Relaxed structures from a DFT study of the aqueous oxidation of the Ge-Ge bond of GeH(GeH3)F-GeH3 (a cluster model of germanium) by HO2⁻; 3 further explicit waters, multistep oxidation

They can include metastable forms and fragments. Learned potentials proposed many of the starting structures.

The reactants' complex (1 F, 3 Ge, 14 H and 5 O atoms, charge -1, singlet), relaxed in B3LYP-D4 in a continuum of water:
23
pbc="F F F"
F -0.555 -1.271 -1.451
Ge -1.392 -1.923 0.059
Ge -2.918 -0.143 0.741
Ge 0.444 -2.555 1.549
O 1.344 1.446 -0.948
O 1.848 0.157 -1.429
O 0.944 1.102 1.611
O -1.043 1.581 -2.086
O 3.378 3.069 -1.265
H -2.13 -3.137 -0.547
H -3.81 -0.703 1.865
H -3.795 0.283 -0.45
H -2.132 1.068 1.27
H 0.424 -4.082 1.758
H 1.778 -2.139 0.906
H 0.274 -1.853 2.907
H 1.045 -0.402 -1.422
H 0.06 0.714 1.682
H 1.088 1.228 0.616
H -0.131 1.589 -1.663
H -1.289 0.643 -2.046
H 3.969 2.895 -0.518
H 2.602 2.434 -1.135

The products' complex (1 F, 3 Ge, 14 H and 5 O atoms, charge -1, singlet), relaxed in B3LYP-D4 in a continuum of water:
23
pbc="F F F"
F -0.071 0.773 -1.185
Ge 0.142 -1.367 -0.218
Ge 2.455 -0.993 -0.871
Ge -0.034 1.192 1.787
O -0.454 -0.499 1.271
O 0.147 -3.086 0.515
O 1.634 2.664 -1.661
O -3.187 -0.569 1.135
O -2.7 1.04 -1.202
H -1.002 -1.622 -1.206
H 2.527 -0.853 -2.404
H 3.027 0.282 -0.229
H 3.325 -2.195 -0.445
H -1.062 2.171 1.203
H 1.403 1.517 1.364
H -0.16 1.127 3.322
H 0.89 -3.211 1.125
H 0.982 1.933 -1.472
H 2.476 2.322 -1.328
H -3.457 -1.468 0.896
H -2.204 -0.622 1.248
H -1.712 0.965 -1.213
H -2.966 0.498 -0.431

An intermediate (1 F, 3 Ge, 14 H and 5 O atoms, charge -1, singlet), relaxed in B3LYP-D4 in a continuum of water:
23
pbc="F F F"
F 2.152 0.042 0.908
Ge 0.513 0.676 -0.218
Ge 0.216 -1.669 -0.82
Ge 2.041 2.059 -1.517
O -1.2 1.359 -1.052
O -1.267 1.035 -2.465
O -2.958 -0.246 0.23
O -1.803 -0.869 2.746
O 1.014 -1.028 3.012
H -0.06 1.235 1.101
H 0.117 -2.549 0.444
H 1.443 -2.154 -1.625
H -1.043 -1.926 -1.676
H 1.302 2.853 -2.618
H 3.116 1.186 -2.199
H 2.766 3.072 -0.604
H -0.841 1.806 -2.88
H -2.964 -1.074 -0.273
H -2.357 0.353 -0.289
H -0.822 -0.9 2.724
H -2.097 -0.644 1.836
H 1.489 -0.647 2.227
H 1.242 -1.97 3.007
